Relaxed structures from a DFT study of P(OEt)3 adsorbed on hydroxylated α-Al2O3(0001), with 15.3 bridging OH per nm²

They can include metastable forms and reference structures, such as a clean host or a free molecule. Learned potentials proposed many of the starting structures, and made any amorphous part.

The free adsorbate (C6H15O3P), relaxed in r2SCAN+rVV10:
25
C6H15O3P
P 0.033 -0.868 -0.814
C -1.315 -1.676 2.246
C -1.905 -1.471 0.868
O -1.219 -0.427 0.159
H -1.338 -0.745 2.814
H -0.28 -2.013 2.176
H -1.886 -2.428 2.794
H -2.949 -1.158 0.93
H -1.864 -2.399 0.285
C -0.262 2.08 -3.345
C -0.805 0.955 -2.5
O 0.201 0.579 -1.547
H 0.003 2.933 -2.719
H 0.628 1.76 -3.887
H -1.013 2.402 -4.069
H -1.704 1.263 -1.957
H -1.064 0.088 -3.119
C 2.57 -0.025 2.04
C 1.631 0.386 0.934
O 1.322 -0.788 0.148
H 2.849 0.845 2.636
H 3.478 -0.467 1.628
H 2.099 -0.757 2.697
H 2.086 1.127 0.274
H 0.702 0.803 1.33

A slab (Al49C6H36O87P), relaxed in r2SCAN+rVV10 with the first 35 atoms held:
179
Lattice="12.5758 0 0 -6.2879 10.891 0 0 0 31" pbc="T T F"
Al 0.001 0 5
Al 8.085 1.556 5
Al 3.594 3.112 5
Al -0.897 4.668 5
Al 7.187 6.224 5
Al 2.696 7.78 5
Al -1.796 9.335 5
O 11.002 0.59 5.137
O 1.299 1.069 5.137
O 3.871 1.453 5.137
O 6.511 2.146 5.137
O 9.383 2.625 5.137
O -0.621 3.009 5.137
O 2.019 3.702 5.137
O 4.892 4.181 5.137
O 7.464 4.565 5.137
O -2.472 5.258 5.137
O 0.401 5.737 5.137
O 2.972 6.121 5.137
O 5.612 6.814 5.137
O -4.091 7.293 5.137
O -1.519 7.677 5.137
O 1.121 8.369 5.137
O 3.994 8.848 5.137
O 6.565 9.233 5.137
O -3.37 9.925 5.137
O -0.498 10.404 5.137
O 2.074 10.789 5.137
Al 5.391 1.038 6.002
Al 0.899 2.594 6.002
Al 8.984 4.149 6.002
Al 4.492 5.705 6.002
Al 0.001 7.261 6.002
Al -4.49 8.817 6.002
Al 3.594 10.373 6.002
Al 2.695 0.519 6.28
Al 10.78 2.075 6.281
Al 6.289 3.631 6.281
Al 1.796 5.188 6.281
Al -2.693 6.742 6.281
Al 5.391 8.298 6.281
Al 0.899 9.854 6.281
O 4.273 0.067 7.283
O 6.788 0.56 7.279
O 9.597 0.933 7.28
O -0.217 1.62 7.278
O 2.296 2.115 7.278
O 5.104 2.489 7.28
O 7.869 3.176 7.283
O 10.383 3.67 7.28
O 0.613 4.044 7.278
O 3.378 4.734 7.278
O 5.892 5.226 7.277
O 8.702 5.599 7.28
O -1.116 6.29 7.28
O 1.399 6.784 7.277
O 4.21 7.157 7.278
O 6.972 7.842 7.281
O -3.092 8.339 7.279
O -0.284 8.714 7.278
O 2.479 9.401 7.281
O 4.992 9.893 7.277
O -4.775 10.267 7.278
Al 0.001 -0.001 8.145
Al 3.591 3.113 8.146
Al 8.085 1.554 8.152
Al -0.896 4.669 8.156
Al 7.191 6.218 8.151
Al 2.696 7.778 8.153
Al -1.796 9.335 8.152
Al 5.381 1.041 8.613
Al 0.896 2.594 8.61
Al 8.987 4.147 8.614
Al 4.491 5.707 8.608
Al -0.002 7.265 8.612
Al -4.491 8.813 8.611
Al 3.587 10.371 8.61
O 8.359 0.123 9.467
O 11.18 0.47 9.469
O 1.101 0.96 9.464
O 3.858 1.682 9.468
O 6.69 2.034 9.474
O 9.2 2.519 9.473
O -0.618 3.217 9.47
O 2.201 3.602 9.461
O 4.712 4.077 9.459
O 7.467 4.785 9.466
O -2.28 5.134 9.474
O 0.212 5.633 9.458
O 2.974 6.353 9.457
O 5.802 6.694 9.467
O 8.306 7.184 9.468
O -1.52 7.905 9.463
O 1.305 8.265 9.467
O 3.807 8.742 9.465
O 6.56 9.443 9.458
O -3.195 9.815 9.472
O -0.687 10.304 9.465
Al 2.676 0.523 10.399
Al 10.787 2.065 10.393
Al 6.29 3.63 10.391
Al 1.8 5.215 10.386
Al -2.677 6.734 10.386
Al 5.389 8.277 10.38
Al 0.895 9.856 10.387
Al 8.062 1.578 10.722
Al 3.576 3.144 10.704
Al -0.888 4.668 10.734
Al 7.179 6.24 10.723
Al 2.677 7.809 10.731
Al -1.827 9.367 10.721
Al 6.255 10.867 10.708
O 4.055 0.013 11.607
O 6.942 0.448 11.622
H 4.798 0.638 11.631
O 9.598 1.106 11.585
O 2.384 2.058 11.592
O 5.099 2.66 11.577
O 7.665 3.098 11.632
O -1.999 3.536 11.635
H 8.411 3.722 11.65
O 0.658 4.328 11.618
O 3.191 4.67 11.606
O 6.051 5.11 11.615
H 3.939 5.29 11.63
O 8.719 5.759 11.57
O -1.308 6.204 11.617
O 1.529 6.699 11.578
H -0.542 6.804 11.643
O 4.217 7.307 11.562
O 6.771 7.761 11.63
O -2.932 8.22 11.621
O -0.286 8.898 11.573
O 2.275 9.331 11.634
O 5.125 9.746 11.598
O -4.779 10.451 11.579
O -0.446 1.473 11.65
H 0.394 1.941 11.728
H 7.522 8.38 11.652
H 3.027 9.947 11.652
H 1.07 3.491 11.854
H 7.376 0.141 12.423
H 6.454 4.819 12.436
H 1.775 6.339 12.432
H -2.505 7.911 12.425
H 5.521 9.453 12.421
H 9.729 1.451 12.469
H 2.717 1.82 12.471
H 5.205 2.975 12.475
H -1.569 3.269 12.453
H 8.89 6.021 12.474
H 4.388 7.549 12.472
H -0.121 9.16 12.478
H -4.685 10.725 12.499
H -0.181 5.113 13.841
H -2.522 9.905 13.814
H 11.714 0.397 13.871
H 2.231 4.48 13.906
H 5.16 1.075 14.01
H 6.364 8.905 14.115
O 3.227 1.588 14.278
O 1.113 0.384 14.391
O 1.105 2.835 14.39
C 12.321 0.063 14.717
C 4.379 0.843 14.736
C 1.548 4.18 14.706
C 0.349 5.091 14.793
C -2.161 10.244 14.786
C 5.923 9.464 14.946
H 0.678 6.108 15.023
H 4.875 9.174 15.046
H -1.228 9.726 15.026
P 1.849 1.619 15.163
H 12.012 0.621 15.608
H -0.329 4.767 15.585
H -2.894 9.986 15.552
H 4.678 1.234 15.714
H 2.102 4.162 15.654
H 6.452 9.168 15.854

A slab (Al49C6H36O87P), relaxed in r2SCAN+rVV10 with the first 35 atoms held:
179
Lattice="12.5758 0 0 -6.2879 10.891 0 0 0 31" pbc="T T F"
Al 0.001 0 5
Al 8.085 1.556 5
Al 3.594 3.112 5
Al -0.897 4.668 5
Al 7.187 6.224 5
Al 2.696 7.78 5
Al -1.796 9.335 5
O 11.002 0.59 5.137
O 1.299 1.069 5.137
O 3.871 1.453 5.137
O 6.511 2.146 5.137
O 9.383 2.625 5.137
O -0.621 3.009 5.137
O 2.019 3.702 5.137
O 4.892 4.181 5.137
O 7.464 4.565 5.137
O -2.472 5.258 5.137
O 0.401 5.737 5.137
O 2.972 6.121 5.137
O 5.612 6.814 5.137
O -4.091 7.293 5.137
O -1.519 7.677 5.137
O 1.121 8.369 5.137
O 3.994 8.848 5.137
O 6.565 9.233 5.137
O -3.37 9.925 5.137
O -0.498 10.404 5.137
O 2.074 10.789 5.137
Al 5.391 1.038 6.002
Al 0.899 2.594 6.002
Al 8.984 4.149 6.002
Al 4.492 5.705 6.002
Al 0.001 7.261 6.002
Al -4.49 8.817 6.002
Al 3.594 10.373 6.002
Al 2.697 0.519 6.281
Al 10.78 2.074 6.28
Al 6.288 3.631 6.281
Al 1.797 5.186 6.281
Al -2.694 6.743 6.281
Al 5.391 8.298 6.281
Al 0.897 9.855 6.281
O 4.274 0.067 7.28
O 6.789 0.561 7.277
O 9.6 0.933 7.279
O -0.214 1.618 7.281
O 2.298 2.116 7.279
O 5.106 2.491 7.278
O 7.869 3.177 7.281
O 10.382 3.67 7.277
O 0.615 4.044 7.278
O 3.375 4.735 7.283
O 5.889 5.228 7.279
O 8.7 5.6 7.279
O -1.115 6.287 7.279
O 1.398 6.782 7.279
O 4.206 7.155 7.28
O 6.97 7.843 7.282
O -3.09 8.337 7.279
O -0.285 8.711 7.279
O 2.479 9.402 7.278
O 4.994 9.894 7.277
O -4.772 10.266 7.28
Al -0.897 4.666 8.146
Al 7.187 6.221 8.149
Al 2.693 7.781 8.146
Al 8.086 1.554 8.153
Al 3.594 3.112 8.153
Al -1.794 9.336 8.156
Al -6.282 10.886 8.151
Al 5.388 1.042 8.612
Al 0.9 2.589 8.612
Al 8.978 4.147 8.61
Al 4.482 5.709 8.614
Al -0.002 7.261 8.611
Al -4.486 8.815 8.614
Al 3.593 10.374 8.607
O 8.364 0.129 9.456
O 11.192 0.47 9.468
O 1.12 0.959 9.469
O 3.87 1.682 9.464
O 6.696 2.041 9.466
O 9.198 2.519 9.466
O -0.625 3.219 9.458
O 2.196 3.592 9.473
O 4.701 4.081 9.466
O 7.462 4.79 9.463
O -2.294 5.135 9.471
O 0.205 5.628 9.465
O 2.96 6.348 9.472
O 5.791 6.702 9.474
O 8.302 7.187 9.471
O -1.516 7.886 9.469
O 1.303 8.268 9.463
O 3.814 8.744 9.457
O 6.569 9.452 9.466
O -3.178 9.801 9.474
O -0.686 10.301 9.459
Al 2.714 0.51 10.388
Al 10.78 2.053 10.38
Al 6.286 3.631 10.384
Al 1.779 5.189 10.402
Al -2.687 6.733 10.393
Al 5.392 8.297 10.391
Al 0.902 9.883 10.387
Al -0.006 0.015 10.723
Al 8.068 1.586 10.73
Al 3.563 3.143 10.725
Al -0.93 4.644 10.708
Al 7.165 6.245 10.717
Al 2.678 7.812 10.704
Al -1.785 9.336 10.734
O 6.919 0.475 11.578
H 4.846 0.581 11.644
O 9.608 1.082 11.561
O -0.413 1.535 11.631
O 2.454 1.997 11.617
O 5.105 2.673 11.572
O 7.664 3.107 11.633
O 10.526 3.518 11.608
O 0.611 4.229 11.576
O 3.156 4.676 11.618
O 6.046 5.112 11.613
H 3.898 5.303 11.643
O 8.698 5.774 11.585
O -1.347 6.14 11.644
O 1.491 6.727 11.605
O 4.2 7.333 11.579
O 6.767 7.763 11.631
O -2.897 8.203 11.636
H 7.513 8.386 11.649
O -0.239 8.994 11.619
O 2.294 9.338 11.605
O 5.154 9.777 11.615
H 3.041 9.96 11.629
O -4.754 10.424 11.569
O -2.206 10.87 11.618
H 0.341 2.15 11.651
H 8.414 3.724 11.659
H -0.509 6.604 11.749
H 0.173 8.152 11.841
H 7.164 0.116 12.433
H 2.863 1.703 12.434
H -1.624 3.215 12.414
H 6.473 4.809 12.418
H 5.557 9.483 12.436
H 9.774 1.33 12.47
H 5.285 2.93 12.476
H 0.703 4.493 12.498
H 8.812 6.131 12.467
H 1.826 6.493 12.483
H 4.283 7.664 12.474
H -2.469 7.932 12.453
H -4.579 10.678 12.475
H -2.269 5.091 13.677
H 4.984 6.06 13.704
H 1.366 9.085 13.892
H -1.042 9.727 13.86
H 3.198 4.378 14.078
O 0.274 4.974 14.406
O 2.38 6.236 14.39
O 0.243 7.441 14.394
H -0.786 3.259 14.579
C -2.144 4.941 14.75
C 4.723 5.767 14.722
C 0.695 8.786 14.701
C 3.324 5.207 14.777
C -0.501 9.699 14.806
C -0.821 4.26 15.017
H 5.437 5.005 15.047
H -0.168 10.715 15.036
H 9.612 4.324 15.126
H -2.184 5.913 15.246
P 0.954 6.23 15.199
H 4.824 6.629 15.384
H 1.262 8.77 15.641
H -1.171 9.373 15.603
H 3.077 4.864 15.789
H -0.626 4.162 16.091

A slab (Al49C6H36O87P), relaxed in r2SCAN+rVV10 with the first 35 atoms held:
179
Lattice="12.5758 0 0 -6.2879 10.891 0 0 0 31" pbc="T T F"
Al 0.001 0 5
Al 8.085 1.556 5
Al 3.594 3.112 5
Al -0.897 4.668 5
Al 7.187 6.224 5
Al 2.696 7.78 5
Al -1.796 9.335 5
O 11.002 0.59 5.137
O 1.299 1.069 5.137
O 3.871 1.453 5.137
O 6.511 2.146 5.137
O 9.383 2.625 5.137
O -0.621 3.009 5.137
O 2.019 3.702 5.137
O 4.892 4.181 5.137
O 7.464 4.565 5.137
O -2.472 5.258 5.137
O 0.401 5.737 5.137
O 2.972 6.121 5.137
O 5.612 6.814 5.137
O -4.091 7.293 5.137
O -1.519 7.677 5.137
O 1.121 8.369 5.137
O 3.994 8.848 5.137
O 6.565 9.233 5.137
O -3.37 9.925 5.137
O -0.498 10.404 5.137
O 2.074 10.789 5.137
Al 5.391 1.038 6.002
Al 0.899 2.594 6.002
Al 8.984 4.149 6.002
Al 4.492 5.705 6.002
Al 0.001 7.261 6.002
Al -4.49 8.817 6.002
Al 3.594 10.373 6.002
Al 2.696 0.519 6.28
Al 10.78 2.075 6.281
Al 6.289 3.631 6.281
Al 1.797 5.187 6.281
Al -2.694 6.743 6.281
Al 5.39 8.299 6.281
Al 0.899 9.854 6.281
O 4.276 0.065 7.28
O 6.789 0.559 7.279
O 9.598 0.933 7.28
O -0.217 1.621 7.281
O 2.297 2.114 7.276
O 5.107 2.489 7.277
O 7.868 3.177 7.282
O 10.382 3.671 7.279
O 0.613 4.044 7.278
O 3.377 4.733 7.278
O 5.891 5.228 7.277
O 8.699 5.601 7.279
O -1.115 6.289 7.28
O 1.399 6.783 7.278
O 4.209 7.157 7.279
O 6.97 7.845 7.282
O -3.092 8.339 7.279
O -0.283 8.713 7.279
O 2.479 9.401 7.281
O 4.992 9.895 7.279
O -4.775 10.268 7.28
Al 3.594 3.11 8.147
Al 0.001 -0.001 8.152
Al 8.086 1.555 8.152
Al -0.897 4.667 8.152
Al 7.187 6.222 8.151
Al 2.697 7.778 8.152
Al -1.795 9.334 8.15
Al 5.388 1.038 8.611
Al 0.895 2.594 8.61
Al 8.981 4.15 8.612
Al 4.488 5.707 8.61
Al -0.002 7.262 8.61
Al -4.494 8.819 8.612
Al 3.591 10.373 8.612
O 8.36 0.121 9.466
O 11.185 0.477 9.471
O 1.111 0.964 9.466
O 3.869 1.677 9.46
O 6.694 2.033 9.47
O 9.196 2.521 9.467
O -0.621 3.232 9.467
O 2.201 3.59 9.461
O 4.709 4.076 9.46
O 7.462 4.789 9.465
O -2.289 5.144 9.469
O 0.211 5.63 9.461
O 2.968 6.345 9.458
O 5.796 6.7 9.471
O 8.298 7.188 9.466
O -1.52 7.902 9.464
O 1.303 8.259 9.469
O 3.806 8.745 9.467
O 6.563 9.456 9.466
O -3.187 9.815 9.468
O -0.684 10.301 9.468
Al 2.696 0.52 10.387
Al 10.779 2.075 10.388
Al 6.289 3.629 10.387
Al 1.793 5.184 10.388
Al -2.694 6.741 10.382
Al 5.389 8.297 10.388
Al 0.9 9.851 10.389
Al 12.555 0.02 10.724
Al 8.062 1.575 10.723
Al 3.572 3.134 10.712
Al -0.913 4.687 10.726
Al 7.166 6.243 10.722
Al 2.671 7.792 10.724
Al -1.82 9.359 10.721
O 6.94 0.441 11.613
O 9.604 1.102 11.572
O -0.419 1.547 11.627
O 2.447 2.006 11.598
H 0.33 2.169 11.619
O 5.109 2.659 11.569
O 7.664 3.098 11.629
O -2.042 3.558 11.616
H 8.42 3.709 11.648
O 0.622 4.226 11.589
O 3.179 4.662 11.598
O 6.047 5.11 11.621
H 3.925 5.285 11.596
O 8.709 5.769 11.569
O -1.316 6.22 11.618
O 1.542 6.665 11.595
H -0.56 6.834 11.608
O 4.215 7.323 11.564
O 6.766 7.765 11.631
O -2.946 8.225 11.608
H 7.52 8.38 11.649
O -0.282 8.882 11.577
O 2.274 9.316 11.632
O 5.144 9.779 11.616
O -4.767 10.438 11.571
O -2.22 10.879 11.631
H 4.818 0.606 11.654
H 3.028 9.93 11.653
H 7.339 0.161 12.441
H 2.84 1.749 12.435
H -1.635 3.274 12.438
H 6.467 4.797 12.427
H -2.548 7.942 12.435
H 5.541 9.485 12.439
H 9.763 1.374 12.475
H 5.247 2.931 12.477
H 0.796 4.533 12.486
H 8.873 6.034 12.474
H 1.845 6.355 12.455
H 4.36 7.585 12.472
H -0.131 9.174 12.476
H -4.591 10.7 12.474
H 0.967 2.526 13.651
H 3.799 5.368 13.721
H -0.411 6.541 13.802
H 1.514 8.158 13.841
H 5.782 6.901 13.934
H 2.726 0.806 14.284
O 1.246 5.491 14.332
C 0.299 6.55 14.63
H 4.331 7.653 14.64
H 1.081 0.279 14.7
C 1.322 2.409 14.676
C 4.325 5.504 14.667
C 5.044 6.828 14.737
H 5.02 4.668 14.79
C 0.988 7.891 14.761
C 1.858 1.017 14.916
O 2.376 3.365 14.902
H 0.242 8.665 14.967
H 0.486 2.616 15.356
P 1.939 4.745 15.649
H -0.233 6.293 15.552
H 1.7 7.888 15.588
H 5.554 6.944 15.695
O 3.378 5.438 15.765
H 2.171 0.892 15.954

A slab (Al49C6H36O87P), relaxed in r2SCAN+rVV10 with the first 35 atoms held:
179
Lattice="12.5758 0 0 -6.2879 10.891 0 0 0 31" pbc="T T F"
Al 0.001 0 5
Al 8.085 1.556 5
Al 3.594 3.112 5
Al -0.897 4.668 5
Al 7.187 6.224 5
Al 2.696 7.78 5
Al -1.796 9.335 5
O 11.002 0.59 5.137
O 1.299 1.069 5.137
O 3.871 1.453 5.137
O 6.511 2.146 5.137
O 9.383 2.625 5.137
O -0.621 3.009 5.137
O 2.019 3.702 5.137
O 4.892 4.181 5.137
O 7.464 4.565 5.137
O -2.472 5.258 5.137
O 0.401 5.737 5.137
O 2.972 6.121 5.137
O 5.612 6.814 5.137
O -4.091 7.293 5.137
O -1.519 7.677 5.137
O 1.121 8.369 5.137
O 3.994 8.848 5.137
O 6.565 9.233 5.137
O -3.37 9.925 5.137
O -0.498 10.404 5.137
O 2.074 10.789 5.137
Al 5.391 1.038 6.002
Al 0.899 2.594 6.002
Al 8.984 4.149 6.002
Al 4.492 5.705 6.002
Al 0.001 7.261 6.002
Al -4.49 8.817 6.002
Al 3.594 10.373 6.002
Al 2.696 0.519 6.281
Al 10.78 2.075 6.281
Al 6.289 3.631 6.281
Al 1.797 5.187 6.281
Al -2.694 6.743 6.281
Al 5.39 8.298 6.282
Al 0.899 9.854 6.281
O 4.275 0.066 7.28
O 6.789 0.559 7.278
O 9.598 0.932 7.28
O -0.216 1.62 7.281
O 2.298 2.115 7.279
O 5.107 2.489 7.279
O 7.868 3.177 7.282
O 10.382 3.671 7.277
O 0.615 4.043 7.277
O 3.376 4.733 7.282
O 5.891 5.227 7.279
O 8.698 5.601 7.279
O -1.116 6.289 7.278
O 1.399 6.783 7.278
O 4.207 7.156 7.281
O 6.97 7.845 7.282
O -3.093 8.339 7.278
O -0.283 8.713 7.278
O 2.479 9.4 7.282
O 4.992 9.893 7.28
O -4.775 10.268 7.28
Al -0.896 4.667 8.147
Al -1.794 9.334 8.149
Al 8.087 1.554 8.151
Al 3.594 3.111 8.151
Al 7.187 6.223 8.151
Al 2.695 7.777 8.155
Al -6.287 10.889 8.152
Al 5.388 1.039 8.611
Al 0.897 2.594 8.611
Al 8.981 4.15 8.61
Al 4.487 5.707 8.614
Al -0.002 7.261 8.612
Al -4.494 8.818 8.612
Al 3.59 10.371 8.613
O 8.361 0.12 9.467
O 11.185 0.477 9.47
O 1.112 0.965 9.468
O 3.87 1.677 9.464
O 6.695 2.034 9.47
O 9.195 2.519 9.465
O -0.623 3.23 9.459
O 2.2 3.588 9.473
O 4.707 4.075 9.465
O 7.465 4.789 9.467
O -2.292 5.144 9.466
O 0.213 5.628 9.456
O 2.967 6.343 9.467
O 5.797 6.701 9.469
O 8.3 7.19 9.468
O -1.522 7.902 9.46
O 1.304 8.257 9.47
O 3.806 8.742 9.471
O 6.563 9.457 9.466
O -3.188 9.814 9.47
O -0.685 10.301 9.464
Al 2.696 0.519 10.387
Al 10.779 2.073 10.383
Al 6.291 3.63 10.386
Al 1.79 5.182 10.399
Al -2.691 6.741 10.386
Al 5.391 8.298 10.39
Al 0.899 9.851 10.387
Al 12.555 0.022 10.724
Al 8.063 1.575 10.723
Al 3.575 3.133 10.72
Al -0.916 4.684 10.711
Al 7.166 6.245 10.721
Al 2.673 7.79 10.73
Al -1.821 9.355 10.717
O 6.938 0.443 11.613
H 4.825 0.6 11.647
O 9.604 1.102 11.574
O -0.42 1.548 11.627
O 2.453 2.001 11.614
H 0.328 2.17 11.637
O 5.116 2.655 11.569
O 7.667 3.099 11.631
O -2.045 3.554 11.601
H 8.421 3.714 11.642
O 0.61 4.229 11.587
O 3.179 4.656 11.619
O 6.043 5.111 11.612
H 3.921 5.284 11.64
O 8.704 5.773 11.583
O -1.318 6.209 11.61
O 1.537 6.668 11.601
O 4.218 7.321 11.568
O 6.765 7.766 11.631
O -2.934 8.22 11.62
O -0.281 8.884 11.567
O 2.273 9.319 11.632
O 5.142 9.781 11.613
O -4.767 10.437 11.571
O -2.217 10.877 11.631
H -0.561 6.819 11.653
H 7.516 8.383 11.653
H 3.029 9.931 11.653
H 7.332 0.155 12.439
H 2.853 1.698 12.433
H -1.64 3.26 12.42
H 6.447 4.826 12.435
H -2.51 7.936 12.435
H 5.535 9.493 12.441
H 9.766 1.382 12.475
H 5.289 2.915 12.473
H 0.703 4.571 12.484
H 8.843 6.103 12.471
H 1.803 6.364 12.474
H 4.389 7.55 12.481
H -0.158 9.183 12.467
H -4.6 10.692 12.477
H -1.503 5.218 13.727
H 1.326 8.216 13.653
H 2.683 3.95 13.767
H 0.661 2.478 13.897
H 9.101 3.689 14.031
O 1.123 5.115 14.313
H -0.558 9.78 14.341
C 2.005 4.002 14.62
H 10.572 2.932 14.676
C -1.985 5.084 14.697
C 0.945 8.257 14.677
C 1.233 2.713 14.797
C 9.87 3.761 14.804
H -2.675 5.921 14.843
O -0.047 7.224 14.839
H 1.04 10.398 14.806
H 1.932 1.891 14.979
C 0.315 9.598 14.976
H 1.785 8.071 15.36
H 2.575 4.248 15.522
H 0.552 2.771 15.648
P 0.423 5.874 15.617
H 9.4 3.654 15.782
O -1.002 5.156 15.761
H -0.018 9.65 16.013

A slab (Al49C6H36O87P), relaxed in r2SCAN+rVV10 with the first 35 atoms held:
179
Lattice="12.5758 0 0 -6.2879 10.891 0 0 0 31" pbc="T T F"
Al 0.001 0 5
Al 8.085 1.556 5
Al 3.594 3.112 5
Al -0.897 4.668 5
Al 7.187 6.224 5
Al 2.696 7.78 5
Al -1.796 9.335 5
O 11.002 0.59 5.137
O 1.299 1.069 5.137
O 3.871 1.453 5.137
O 6.511 2.146 5.137
O 9.383 2.625 5.137
O -0.621 3.009 5.137
O 2.019 3.702 5.137
O 4.892 4.181 5.137
O 7.464 4.565 5.137
O -2.472 5.258 5.137
O 0.401 5.737 5.137
O 2.972 6.121 5.137
O 5.612 6.814 5.137
O -4.091 7.293 5.137
O -1.519 7.677 5.137
O 1.121 8.369 5.137
O 3.994 8.848 5.137
O 6.565 9.233 5.137
O -3.37 9.925 5.137
O -0.498 10.404 5.137
O 2.074 10.789 5.137
Al 5.391 1.038 6.002
Al 0.899 2.594 6.002
Al 8.984 4.149 6.002
Al 4.492 5.705 6.002
Al 0.001 7.261 6.002
Al -4.49 8.817 6.002
Al 3.594 10.373 6.002
Al 2.696 0.519 6.28
Al 10.78 2.075 6.281
Al 6.289 3.631 6.281
Al 1.797 5.187 6.281
Al -2.694 6.743 6.281
Al 5.39 8.298 6.282
Al 0.899 9.854 6.281
O 4.275 0.066 7.281
O 6.79 0.559 7.279
O 9.598 0.933 7.28
O -0.216 1.62 7.281
O 2.297 2.114 7.277
O 5.107 2.488 7.279
O 7.868 3.177 7.282
O 10.382 3.671 7.278
O 0.614 4.044 7.277
O 3.377 4.733 7.279
O 5.891 5.227 7.278
O 8.699 5.601 7.279
O -1.116 6.29 7.278
O 1.399 6.784 7.277
O 4.209 7.157 7.28
O 6.97 7.845 7.282
O -3.093 8.339 7.279
O -0.284 8.713 7.278
O 2.479 9.401 7.281
O 4.992 9.894 7.28
O -4.775 10.268 7.28
Al 3.594 3.11 8.149
Al -0.897 4.668 8.15
Al -1.795 9.335 8.15
Al 8.087 1.554 8.152
Al 7.188 6.222 8.152
Al 2.696 7.778 8.153
Al -6.287 10.889 8.153
Al 5.388 1.038 8.611
Al 0.895 2.593 8.61
Al 8.981 4.15 8.612
Al 4.488 5.707 8.611
Al -0.002 7.263 8.609
Al -4.494 8.818 8.612
Al 3.591 10.372 8.613
O 8.362 0.12 9.468
O 11.185 0.477 9.472
O 1.112 0.965 9.469
O 3.87 1.676 9.464
O 6.695 2.033 9.469
O 9.197 2.52 9.468
O -0.624 3.23 9.462
O 2.204 3.587 9.463
O 4.709 4.075 9.463
O 7.463 4.788 9.466
O -2.289 5.145 9.468
O 0.21 5.631 9.454
O 2.968 6.344 9.46
O 5.797 6.7 9.471
O 8.298 7.188 9.468
O -1.522 7.901 9.462
O 1.305 8.26 9.466
O 3.807 8.743 9.47
O 6.564 9.456 9.467
O -3.187 9.814 9.469
O -0.685 10.301 9.466
Al 2.696 0.519 10.388
Al 10.78 2.075 10.387
Al 6.291 3.629 10.385
Al 1.791 5.183 10.382
Al -2.692 6.74 10.384
Al 5.39 8.296 10.389
Al 0.899 9.851 10.387
Al 12.554 0.02 10.726
Al 8.064 1.574 10.724
Al 3.573 3.134 10.717
Al -0.914 4.686 10.721
Al 7.166 6.244 10.725
Al 2.672 7.793 10.728
Al -1.82 9.356 10.72
O 6.939 0.442 11.614
H 4.824 0.6 11.649
O 9.604 1.105 11.577
O -0.417 1.546 11.63
O 2.452 2.003 11.616
H 0.334 2.165 11.634
O 5.114 2.656 11.567
O 7.664 3.097 11.631
O -2.04 3.557 11.613
H 8.419 3.709 11.649
O 0.624 4.219 11.564
O 3.177 4.662 11.605
O 6.047 5.109 11.621
H 3.918 5.292 11.611
O 8.709 5.767 11.57
O -1.315 6.215 11.623
O 1.529 6.671 11.585
H -0.555 6.824 11.618
O 4.217 7.317 11.563
O 6.764 7.764 11.634
O -2.943 8.223 11.611
O -0.28 8.882 11.566
O 2.272 9.316 11.636
O 5.142 9.778 11.615
O -4.767 10.437 11.571
O -2.218 10.877 11.631
H 7.517 8.379 11.654
H 3.027 9.929 11.659
H 7.337 0.156 12.44
H 2.861 1.712 12.435
H -1.625 3.268 12.429
H 6.47 4.804 12.429
H -2.539 7.934 12.433
H 5.536 9.483 12.44
H 9.757 1.397 12.476
H 5.288 2.909 12.473
H 0.801 4.532 12.463
H 8.877 6.029 12.475
H 1.795 6.366 12.459
H 4.384 7.544 12.477
H -0.123 9.165 12.466
H -4.598 10.698 12.476
H 3.746 4.715 13.847
H 0.419 2.811 13.936
H -0.503 6.96 13.99
H 1.091 8.863 14.169
H 10.544 3.038 14.503
H 5.194 6.63 14.516
H 3.488 7.122 14.496
H -0.558 9.43 14.548
H 11.126 1.364 14.634
P 1.209 5.168 14.761
C 3.821 5.026 14.894
C 0.261 8.781 14.876
C 0.062 2.84 14.974
C 4.221 6.482 14.994
C -0.213 7.35 14.974
C 11.206 2.368 15.057
H 4.542 4.388 15.408
O 0.144 4.186 15.489
O 0.852 6.548 15.526
H 0.722 2.208 15.574
O 2.559 4.766 15.554
H -1.072 7.256 15.644
H 0.601 9.139 15.849
H 4.287 6.802 16.035
H 10.864 2.344 16.092

The free adsorbate (C6H15O3P), relaxed in r2SCAN+rVV10:
25
C6H15O3P
P 0.25 0.262 0.548
C 2.732 -1.972 -0.382
C 2.718 -0.563 0.167
O 1.601 0.181 -0.351
H 2.755 -1.955 -1.472
H 1.841 -2.516 -0.069
H 3.614 -2.505 -0.022
H 3.611 -0.013 -0.137
H 2.68 -0.568 1.262
C -1.301 3.689 -0.397
C -0.155 2.793 0.003
O -0.52 1.433 -0.28
H -1.531 3.563 -1.455
H -2.195 3.45 0.18
H -1.042 4.734 -0.22
H 0.751 3.033 -0.562
H 0.074 2.899 1.07
C -2.191 -2.724 0.143
C -1.86 -1.278 0.421
O -0.546 -1.006 -0.091
H -3.199 -2.954 0.493
H -1.488 -3.384 0.651
H -2.142 -2.925 -0.927
H -1.887 -1.068 1.498
H -2.57 -0.607 -0.071
